Relaxed structures: amorphous Fe76Co13B11

A learned potential made each cell by melting and quenching, and DFT then relaxed it at 0 K.

A cell of the glass, with its volume free (11 B, 13 Co and 76 Fe atoms), relaxed in r2SCAN:
100
Lattice="10.3979 0 0 0 10.3979 0 0 0 10.3979" pbc="T T T"
Fe 4.508 9.797 0.133
Fe 2.219 8.905 0.166
Co 6.711 0.409 0.422
B 4.588 3.817 0.53
Fe 1.239 4.51 0.507
Fe 8.727 4.486 0.612
Fe 0.97 0.713 0.651
Fe 8.968 0.806 0.938
Fe 4.362 7.479 1.081
Fe 2.645 2.688 1.164
Co 6.113 5.166 1.278
B 6.562 7.229 1.265
Fe 7.977 8.928 1.327
Co 7.814 2.656 1.637
B 5.299 0.723 1.704
Fe 3.667 5.085 1.824
Fe 0.041 2.666 1.893
B 10.364 5.596 1.919
Fe 3.319 0.484 2.025
Fe 5.434 2.759 2.035
Co 1.887 6.752 2.001
Fe 10.119 7.791 2.066
Fe 8.257 6.282 2.171
Fe 5.733 9.116 2.161
Fe 1.678 9.202 2.499
B 7.247 4.393 2.658
Fe 9.879 10.1 2.724
Fe 7.282 0.471 2.873
Fe 1.495 4.408 2.929
Co 1.378 1.231 3.324
Fe 9.252 4.193 3.251
Fe 5.766 6.861 3.313
Fe 3.672 8.159 3.327
Fe 3.212 2.819 3.683
Fe 5.219 4.416 3.723
Fe 5.036 1.122 3.786
Fe 9.169 1.735 3.776
Fe 8.214 8.227 3.769
Fe 7.009 2.88 4.031
Fe 0.07 6.256 3.968
Fe 3.104 5.979 4.24
B 8.747 10.201 4.41
Fe 7.664 5.481 4.486
Fe 2.907 10.18 4.538
Fe 5.794 9.352 4.603
Fe 0.692 3.027 4.745
Fe 0.376 8.736 4.702
B 1.483 4.994 4.956
Fe 7.165 0.946 5.454
Fe 0.049 0.584 5.646
Co 4.801 2.886 5.577
Fe 5.079 5.703 5.645
Fe 6.737 7.463 5.625
B 6.462 4.093 5.662
Fe 8.679 3.114 5.761
Fe 9.187 7.1 5.809
Fe 4.098 7.987 5.827
Fe 4.653 0.502 6.236
Fe 10.224 4.878 6.176
Fe 1.418 6.811 6.209
Fe 8.251 9.389 6.153
Co 2.368 1.518 6.281
Fe 2.707 3.997 6.413
Fe 2.109 9.284 6.635
Fe 7.598 5.402 6.85
Fe 6.755 2.61 7.21
Fe 0.482 2.68 7.201
Fe 6.014 9.206 7.258
Fe 10.153 8.82 7.413
Fe 8.94 1.131 7.502
Fe 5.341 4.499 7.642
Fe 3.371 6.115 7.574
Fe 5.718 6.881 7.71
Fe 4.297 2.38 7.873
Co 7.925 7.717 7.883
Co 9.783 6.362 8.077
Fe 8.895 3.879 8.192
Co 0.931 0.309 8.318
Fe 3.472 0.116 8.362
Fe 1.287 4.864 8.368
Co 1.521 7.767 8.491
Fe 6.012 0.754 8.595
Fe 3.972 8.158 8.775
Fe 2.153 2.283 8.975
Fe 8.108 9.769 9.07
Co 7.307 5.541 9.19
Co 3.448 4.156 9.339
B 9.734 0.687 9.485
Fe 8 2.02 9.51
B 10.015 4.909 9.523
Fe 10.347 2.682 9.728
Fe 6.208 3.478 9.716
Fe 4.995 5.896 9.757
Fe 6.265 8.28 9.835
Fe 2.688 6.368 10.075
Fe 8.471 7.18 10.216
B 2.813 0.672 10.309
Fe 4.514 1.798 10.276
Fe 10.155 9.11 10.303
Fe 0.381 6.663 10.37

A cell of the glass, with its volume free (11 B, 13 Co and 76 Fe atoms), relaxed in r2SCAN:
100
Lattice="10.3736 0 0 0 10.3736 0 0 0 10.3736" pbc="T T T"
Co 5.661 5.074 0.038
Fe 0.65 6.139 0.253
Fe 6.843 6.959 0.319
Fe 10.19 8.435 0.427
Fe 1.7 3.754 0.491
Co 3.637 10.025 0.617
Co 9.844 0.313 0.827
Fe 2.469 7.862 0.807
B 4.223 1.865 0.903
Fe 7.999 4.675 1.127
Fe 7.725 9 1.106
Fe 9.782 2.609 1.438
Fe 5.768 0.371 1.477
Fe 1.913 1.291 1.538
Fe 6.17 2.771 1.463
Co 5.154 8.526 1.568
Fe 4.516 6.389 1.741
Fe 8.833 6.776 1.85
Fe 4.023 3.921 1.852
B 0.682 7.332 2.069
Fe 2.188 5.706 2.159
Co 1.394 9.492 2.197
Fe 7.974 0.805 2.275
Fe 10.337 4.831 2.293
B 6.564 7.356 2.381
Co 6.468 5.367 2.845
Fe 4.071 1.724 2.868
Fe 1.817 3.316 2.943
Fe 9.538 8.839 2.892
Co 8.017 3.113 2.979
Fe 3.765 9.743 3.235
Fe 10.105 0.895 3.268
Fe 6.651 9.275 3.314
Fe 2.459 7.57 3.679
Co 6.167 1.14 3.79
Fe 4.162 5.367 3.88
Fe 1.896 1.138 3.985
Fe 0.115 6.689 3.971
Fe 7.785 7.265 4.041
Fe 5.671 3.391 4.128
Fe 8.693 5.133 4.052
B 3.463 3.274 4.206
Fe 10.201 3.123 4.255
Fe 5.084 7.678 4.251
Fe 1.948 5.071 4.632
Fe 0.821 9.358 4.745
Fe 8.425 9.994 4.746
Fe 8.149 1.899 4.963
B 9.421 8.102 5.051
Fe 3.919 1.4 5.318
Fe 5.526 9.916 5.48
Fe 3.189 9.053 5.747
B 1.981 0.46 5.845
Fe 1.934 2.915 5.846
Fe 7.496 4.08 5.782
Fe 5.979 5.943 5.868
Fe 3.514 6.638 5.865
Fe 10.314 1.071 5.97
Fe 4.112 4.083 6.037
Fe 0.099 4.793 6.095
Fe 1.062 7.202 6.146
Fe 7.204 8.282 6.089
Fe 6.123 1.957 6.187
B 9.342 3.06 6.219
Fe 8.909 6.597 6.573
B 2.251 5.228 6.756
Fe 9.436 9.158 6.762
Fe 5.047 8.032 7.245
Fe 1.376 9.46 7.303
Co 8.235 2.005 7.549
Fe 4.28 2.208 7.633
Fe 6.792 10.315 7.583
Fe 1.919 1.284 7.685
Fe 6.2 4.061 7.848
Fe 0.128 2.873 7.884
Fe 8.676 4.506 7.853
Fe 4.242 5.511 7.979
Fe 2.597 7.393 8.146
B 6.382 1.98 8.248
Co 6.641 6.523 8.244
Fe 2.345 3.721 8.308
Fe 0.72 5.485 8.313
Fe 3.769 9.818 8.402
Fe 0.098 7.849 8.513
Fe 9.833 0.259 8.569
Fe 8.066 8.536 8.739
B 7.453 5.054 9.445
B 9.167 2.161 9.491
Co 8.917 6.433 9.493
Fe 5.315 1.138 9.669
Fe 2.974 1.537 9.692
Fe 4.524 7.352 9.721
Fe 5.893 9.215 9.687
Fe 0.756 1.871 9.839
Fe 7.345 3.036 9.751
Fe 4.403 3.397 9.784
Co 1.527 9.848 9.786
Fe 7.675 0.659 9.915
Co 9.72 4.094 9.984
Fe 3.102 5.532 10.185

A cell of the glass, with its volume free (11 B, 13 Co and 76 Fe atoms), relaxed in r2SCAN:
100
Lattice="10.3585 0 0 0 10.3585 0 0 0 10.3585" pbc="T T T"
Fe 2.345 6.797 0.092
Co 6.028 6.792 0.052
Fe 9.368 8.967 0.082
Fe 8.838 2.644 0.24
Co 4.723 4.852 0.184
Fe 0.14 0.95 0.297
Fe 6.899 9.057 0.452
Fe 0.493 5.172 0.713
Fe 3.988 2.584 0.868
Fe 1.381 2.885 0.962
Fe 5.297 0.5 1.112
Fe 8.509 6.519 1.069
Co 2.411 0.673 1.422
Fe 0.41 7.56 1.449
Co 2.783 4.711 1.516
Co 8.463 0.365 1.57
Fe 6.409 2.806 1.551
Fe 4.29 6.711 1.72
Fe 6.497 5.275 1.869
B 4.931 8.832 1.89
Fe 8.761 4.17 2.083
Fe 2.706 8.51 2.169
Fe 0.433 9.788 2.199
B 1.811 6.372 2.262
Fe 6.57 7.583 2.366
Co 8.797 8.319 2.652
Fe 0.106 1.888 2.789
Fe 4.555 4.199 2.867
Fe 6.596 9.96 2.898
Fe 2.818 2.355 3.057
Co 1.23 4.277 3.138
Fe 4.013 0.009 3.184
Fe 8.047 1.91 3.229
Fe 10.055 6.008 3.202
B 5.464 6.069 3.426
Fe 5.517 1.874 3.769
Fe 3.143 6.116 3.818
Fe 1.136 7.889 3.938
Fe 4.78 8.056 3.939
Fe 6.719 3.952 3.961
Fe 7.714 6.159 3.953
Fe 1.601 0.31 4.127
Fe 9.249 10.094 4.061
Fe 9.398 3.659 4.399
B 7.283 0.543 4.602
Fe 7.093 8.592 4.783
Co 1.359 2.713 4.959
Fe 3.454 3.938 5.037
B 9.339 5.517 5.194
Fe 9.379 7.605 5.176
Fe 3.629 1.414 5.304
Fe 3.074 9.162 5.296
Fe 5.461 10.227 5.329
Fe 1.025 5.278 5.445
Fe 5.368 5.726 5.414
Fe 10.078 1.309 5.707
Fe 7.743 2.242 5.752
Fe 0.559 9.276 5.97
Fe 7.636 4.856 6.108
Fe 2.778 6.807 6.106
Fe 5.653 3.352 6.319
Fe 8.288 10.033 6.342
Fe 4.92 7.794 6.443
B 0.739 7.203 6.612
Fe 9.833 3.694 6.806
Fe 7.394 7.425 6.803
Fe 2.027 0.599 6.868
B 6.357 9.289 6.939
Fe 1.906 3.37 7.125
Co 9.485 6.02 7.192
Fe 3.906 4.876 7.323
Co 3.886 2.272 7.435
Fe 6.189 1.125 7.482
B 0.506 1.886 7.559
Co 9.582 8.302 7.638
Fe 4.243 9.813 7.568
Fe 2.096 8.28 7.943
Fe 7.585 3.433 8.049
Fe 6.156 5.564 8.042
Fe 8.877 1.523 8.087
Fe 1.375 5.623 8.097
Fe 0.238 10.232 8.372
Co 5.846 8.169 8.618
Fe 7.729 9.639 8.563
Fe 3.938 6.785 8.709
B 2.592 10.095 8.796
Fe 5.299 3.26 8.966
Fe 0.272 3.267 9.112
Fe 8.013 7.143 9.143
Fe 1.981 1.681 9.198
Fe 9.228 5.065 9.271
B 5.726 10.095 9.283
Fe 4.177 1.019 9.409
Co 0.166 7.169 9.44
Fe 2.69 4.098 9.467
Fe 6.799 1.483 9.803
B 8.649 0.535 9.892
Fe 7.169 4.462 10.179
Fe 4.017 8.909 10.222
Fe 1.534 9.233 10.326

A cell of the glass, with its volume free (11 B, 13 Co and 76 Fe atoms), relaxed in r2SCAN:
100
Lattice="10.383 0 0 0 10.383 0 0 0 10.383" pbc="T T T"
Fe 10.264 5.227 0.07
Fe 7.375 8.664 0.604
Fe 5.338 0.575 0.677
Co 1.329 3.435 0.69
Fe 2.28 8.13 0.692
Fe 9.868 7.623 0.848
Fe 9.297 1.261 0.932
B 4.894 2.677 0.892
Fe 4.064 6.409 0.888
Co 4.783 8.59 0.941
Fe 3.45 4.187 1.06
Fe 5.818 4.659 1.203
Fe 0.957 10.027 1.167
Fe 8.113 6.075 1.41
Fe 3.093 1.798 1.494
Fe 6.942 2.437 1.476
B 9.276 9.506 1.461
Fe 1.677 5.989 1.705
Fe 9.597 3.636 1.79
Fe 7.513 0.184 2.09
Fe 3.319 10.013 2.319
Co 6.103 6.747 2.351
Fe 0.86 1.607 2.574
Fe 0.614 8.289 2.677
Co 8.274 8.211 2.792
Co 4.765 3.273 2.905
Co 10.022 5.985 2.915
Co 3.324 7.778 2.928
Fe 5.879 9.021 2.931
Fe 1.815 3.751 2.989
Fe 7.551 4.24 2.967
Fe 3.718 5.461 3.221
Fe 5.415 1.02 3.251
Fe 8.561 1.991 3.367
Fe 9.688 10.303 3.383
B 5.002 7.311 3.944
Fe 3.079 1.531 4.089
Fe 9.876 3.943 4.246
Fe 1.614 9.736 4.202
Fe 5.816 5.331 4.315
Fe 8.12 6.133 4.305
Fe 1.593 6.831 4.266
Fe 6.488 2.749 4.726
Fe 4.292 9.387 4.692
Fe 9.446 8.125 4.803
Fe 7.448 10.332 4.854
Fe 0.845 1.774 4.977
Co 4.101 3.564 5.123
Fe 2.011 4.605 5.149
Fe 6.632 7.896 5.168
Fe 3.853 6.708 5.487
B 2.609 8.364 5.529
Fe 10.305 6.009 5.746
Fe 4.88 1.061 5.795
Fe 8.926 1.938 5.759
B 0.927 8.325 5.824
Fe 10.153 10.104 5.885
B 6.804 5.916 6.04
Fe 8.169 4.279 6.059
Fe 2.476 0.055 6.338
B 8.211 8.932 6.389
Fe 0.296 3.606 6.507
Fe 5.121 5.093 6.598
Fe 2.65 2.373 6.698
Fe 8.308 6.813 6.833
Fe 6.256 9.801 6.957
Fe 6.885 1.903 7.132
Fe 4.049 8.683 7.114
Fe 1.925 7.031 7.159
Fe 4.891 3.047 7.43
Fe 2.77 4.65 7.358
Fe 9.991 8.236 7.488
Fe 8.585 0.303 7.561
Co 0.447 1.277 7.553
B 3.916 6.428 7.621
Fe 5.951 7.149 7.65
Fe 10.139 5.398 8.028
Co 7.057 4.845 8.097
Fe 4.5 0.829 8.196
Fe 8.824 2.977 8.189
B 2.359 1.093 8.37
Co 7.693 8.657 8.476
Fe 1.594 9.423 8.484
Fe 1.129 3.367 8.713
Fe 4.77 5.043 9.108
B 9.514 1.338 9.223
Co 3.667 7.621 9.207
Fe 5.508 9.22 9.228
Fe 8.578 6.74 9.373
Fe 0.823 7.297 9.359
Co 7.274 0.649 9.542
Fe 3.486 2.654 9.516
Fe 6.076 2.753 9.509
Fe 2.352 5.439 9.584
Fe 9.653 9.581 9.67
Fe 1.104 1.307 10.016
Fe 3.207 10.245 10.046
B 9.89 2.95 10.088
Fe 6.217 6.765 10.088
Fe 8.018 4.175 10.24
